Relaxed point defects in MgTiO3 (R-3)

Each is one defect in a periodic cell, named by the atoms that it adds and removes. Nearby atoms may have rearranged, and its site needn't be the most stable one. Unless it was free, the lattice is the bulk crystal's, which may come from another functional.

Bi in place of one Ti atom (BiMg16O48Ti15, charge +1), loosely relaxed in HSE06:
80
Lattice="-5.0537 -8.7533 0 -10.1075 0 0 -5.0537 -2.9178 -9.2528" pbc="T T T"
Ti -15.161 -8.751 -8.946
Ti -10.099 -8.751 -8.942
Ti -12.637 -4.381 -8.941
Ti -7.583 -4.368 -8.941
O -9.41 -7.213 -8.162
O -11.649 -5.748 -8.163
O -9.262 -4.543 -8.163
O -14.173 -10.109 -8.145
O -9.117 -10.113 -8.138
O -16.831 -8.93 -8.145
O -11.777 -8.923 -8.143
O -14.479 -7.219 -8.144
O -6.598 -5.736 -8.142
O -14.31 -4.554 -8.139
O -11.945 -2.846 -8.143
O -6.896 -2.838 -8.137
Mg -12.639 -7.295 -7.261
Mg -7.575 -7.298 -7.261
Mg -10.104 -2.912 -7.261
Mg -5.052 -2.917 -7.309
Mg -10.108 -5.836 -6.706
Mg -17.683 -10.207 -6.648
Mg -12.642 -10.21 -6.648
Mg -15.159 -5.841 -6.647
O -11.088 -7.362 -5.762
O -8.296 -5.923 -5.764
O -10.936 -4.221 -5.763
O -15.855 -10.29 -5.723
O -10.789 -10.237 -5.746
O -13.48 -8.584 -5.72
O -8.412 -8.563 -5.745
O -16.146 -7.383 -5.72
O -13.318 -5.937 -5.746
O -5.954 -4.223 -5.745
O -13.579 -3.046 -5.747
O -8.591 -3.005 -5.744
Ti -15.161 -8.754 -4.929
Ti -10.072 -8.62 -4.936
Ti -12.534 -4.473 -4.938
Ti -7.715 -4.417 -4.937
Ti -12.657 -7.328 -4.32
Ti -7.538 -7.295 -4.321
Ti -10.128 -2.877 -4.32
Bi -5.053 -2.912 -4.314
O -11.639 -8.66 -3.535
O -6.578 -8.641 -3.506
O -14.304 -7.487 -3.507
O -9.257 -7.438 -3.548
O -11.917 -5.771 -3.549
O -6.894 -5.748 -3.535
O -4.002 -4.441 -3.47
O -9.148 -4.295 -3.55
O -11.792 -3.095 -3.536
O -6.899 -3.067 -3.467
O -9.439 -1.375 -3.506
O -4.258 -1.245 -3.468
Mg -5.072 -5.89 -2.571
Mg -10.106 -5.834 -2.599
Mg -7.617 -1.413 -2.572
Mg -2.468 -1.447 -2.571
Mg -15.161 -8.753 -1.983
Mg -10.099 -8.745 -1.986
Mg -12.632 -4.387 -1.987
Mg -7.592 -4.372 -1.985
O -13.329 -8.831 -1.096
O -8.261 -8.818 -1.093
O -10.957 -7.121 -1.109
O -5.9 -7.126 -1.095
O -13.614 -5.942 -1.092
O -8.567 -5.928 -1.109
O -10.797 -4.454 -1.109
O -5.739 -4.452 -1.125
O -8.446 -2.743 -1.093
O -3.38 -2.742 -1.124
O -6.04 -1.557 -1.123
O -11.091 -1.547 -1.095
Ti -12.626 -7.297 -0.299
Ti -7.582 -7.286 -0.299
Ti -10.113 -2.923 -0.299
Ti -5.053 -2.918 -0.325

Bi in place of one Ti atom (BiMg16O48Ti15, atomic moments summing to 0.9 μB), loosely relaxed in HSE06:
80
Lattice="-5.0537 -8.7533 0 -10.1075 0 0 -5.0537 -2.9178 -9.2528" pbc="T T T"
Ti -15.168 -8.754 -8.936
Ti -10.092 -8.762 -8.934
Ti -12.658 -4.393 -8.934
Ti -7.592 -4.356 -8.935
O -11.787 -8.913 -8.153
O -9.418 -7.215 -8.162
O -11.659 -5.751 -8.161
O -6.613 -5.746 -8.153
O -9.27 -4.541 -8.163
O -11.944 -2.849 -8.155
O -14.179 -10.11 -8.138
O -9.125 -10.125 -8.129
O -16.838 -8.931 -8.139
O -14.49 -7.219 -8.14
O -14.324 -4.548 -8.132
O -6.897 -2.835 -8.131
Mg -12.646 -7.299 -7.238
Mg -7.584 -7.295 -7.239
Mg -10.117 -2.913 -7.238
Mg -5.062 -2.919 -7.224
Mg -10.114 -5.835 -6.671
Mg -17.692 -10.216 -6.63
Mg -12.637 -10.208 -6.629
Mg -15.173 -5.834 -6.63
O -10.783 -10.214 -5.763
O -8.412 -8.56 -5.76
O -11.097 -7.364 -5.755
O -13.324 -5.948 -5.76
O -8.299 -5.92 -5.752
O -10.949 -4.22 -5.754
O -5.991 -4.228 -5.768
O -13.57 -3.066 -5.77
O -8.608 -2.998 -5.76
O -15.871 -10.282 -5.723
O -13.491 -8.598 -5.723
O -16.143 -7.378 -5.724
Ti -10.07 -8.67 -4.951
Ti -12.596 -4.453 -4.953
Ti -7.679 -4.375 -4.951
Ti -15.169 -8.752 -4.92
Ti -12.628 -7.332 -4.317
Ti -7.563 -7.266 -4.318
Ti -10.152 -2.913 -4.317
Bi -5.061 -2.926 -4.171
O -9.253 -7.382 -3.555
O -11.883 -5.81 -3.557
O -9.208 -4.315 -3.553
O -11.643 -8.683 -3.525
O -6.58 -8.616 -3.499
O -14.29 -7.507 -3.499
O -6.888 -5.736 -3.525
O -3.927 -4.563 -3.477
O -11.817 -3.088 -3.527
O -7.048 -3.076 -3.476
O -9.476 -1.384 -3.5
O -4.208 -1.117 -3.477
Mg -5.068 -5.915 -2.581
Mg -10.115 -5.836 -2.604
Mg -7.655 -1.415 -2.581
Mg -2.465 -1.424 -2.581
Mg -15.168 -8.753 -1.994
Mg -10.094 -8.731 -2.004
Mg -12.632 -4.404 -2.005
Mg -7.615 -4.37 -2.004
O -13.338 -8.838 -1.093
O -8.264 -8.81 -1.068
O -10.96 -7.126 -1.101
O -5.902 -7.126 -1.094
O -13.617 -5.948 -1.069
O -8.575 -5.921 -1.102
O -10.809 -4.457 -1.1
O -5.74 -4.446 -1.14
O -8.463 -2.746 -1.07
O -3.398 -2.742 -1.141
O -6.046 -1.564 -1.142
O -11.105 -1.541 -1.095
Ti -12.628 -7.309 -0.288
Ti -7.581 -7.272 -0.288
Ti -10.137 -2.919 -0.288
Ti -5.062 -2.916 -0.323

Bi in place of one Ti atom (BiMg16O48Ti15, charge -1), loosely relaxed in HSE06:
80
Lattice="-5.0537 -8.7533 0 -10.1075 0 0 -5.0537 -2.9178 -9.2528" pbc="T T T"
Ti -15.168 -8.754 -8.926
Ti -10.084 -8.763 -8.938
Ti -12.663 -4.399 -8.937
Ti -7.595 -4.349 -8.938
O -11.784 -8.907 -8.163
O -9.419 -7.214 -8.165
O -11.658 -5.752 -8.164
O -6.619 -5.747 -8.163
O -9.271 -4.543 -8.165
O -11.94 -2.853 -8.166
O -14.179 -10.112 -8.138
O -9.124 -10.132 -8.133
O -16.84 -8.93 -8.14
O -14.487 -7.218 -8.14
O -14.331 -4.545 -8.136
O -6.891 -2.831 -8.135
Mg -12.639 -7.304 -7.22
Mg -7.583 -7.287 -7.221
Mg -10.125 -2.917 -7.222
Mg -5.063 -2.918 -7.176
Mg -17.693 -10.217 -6.623
Mg -12.637 -10.208 -6.622
Mg -15.173 -5.833 -6.622
Mg -10.115 -5.836 -6.626
O -10.778 -10.189 -5.794
O -8.4 -8.553 -5.777
O -13.323 -5.963 -5.777
O -6.015 -4.236 -5.795
O -13.551 -3.084 -5.8
O -8.621 -2.99 -5.778
O -15.882 -10.275 -5.732
O -13.493 -8.611 -5.733
O -16.131 -7.373 -5.734
O -11.098 -7.37 -5.745
O -8.294 -5.918 -5.742
O -10.952 -4.217 -5.744
Ti -15.169 -8.752 -4.919
Ti -10.046 -8.721 -4.945
Ti -12.651 -4.449 -4.947
Ti -7.651 -4.33 -4.946
Ti -12.591 -7.329 -4.316
Ti -7.582 -7.236 -4.319
Ti -10.17 -2.944 -4.319
Bi -5.059 -2.92 -4.068
O -9.22 -9.763 -3.492
O -11.638 -8.705 -3.519
O -6.572 -8.592 -3.498
O -14.274 -7.527 -3.5
O -9.235 -7.318 -3.549
O -11.836 -5.858 -3.546
O -6.87 -5.72 -3.52
O -13.964 -4.655 -3.496
O -9.269 -4.333 -3.546
O -11.839 -3.083 -3.52
O -7.162 -3.091 -3.495
O -9.501 -1.39 -3.5
Mg -5.048 -5.932 -2.6
Mg -10.113 -5.836 -2.587
Mg -7.68 -1.422 -2.599
Mg -2.461 -1.399 -2.601
Mg -15.169 -8.753 -2.012
Mg -10.09 -8.718 -2.022
Mg -12.622 -4.417 -2.024
Mg -7.63 -4.37 -2.023
O -5.735 -4.442 -1.152
O -3.404 -2.739 -1.153
O -6.046 -1.571 -1.153
O -13.34 -8.842 -1.094
O -8.265 -8.803 -1.059
O -10.954 -7.132 -1.09
O -5.897 -7.125 -1.095
O -13.61 -5.951 -1.06
O -8.573 -5.913 -1.091
O -10.816 -4.46 -1.089
O -8.47 -2.751 -1.061
O -11.108 -1.537 -1.097
Ti -12.625 -7.316 -0.286
Ti -7.576 -7.267 -0.285
Ti -10.144 -2.918 -0.286
Ti -5.062 -2.916 -0.322
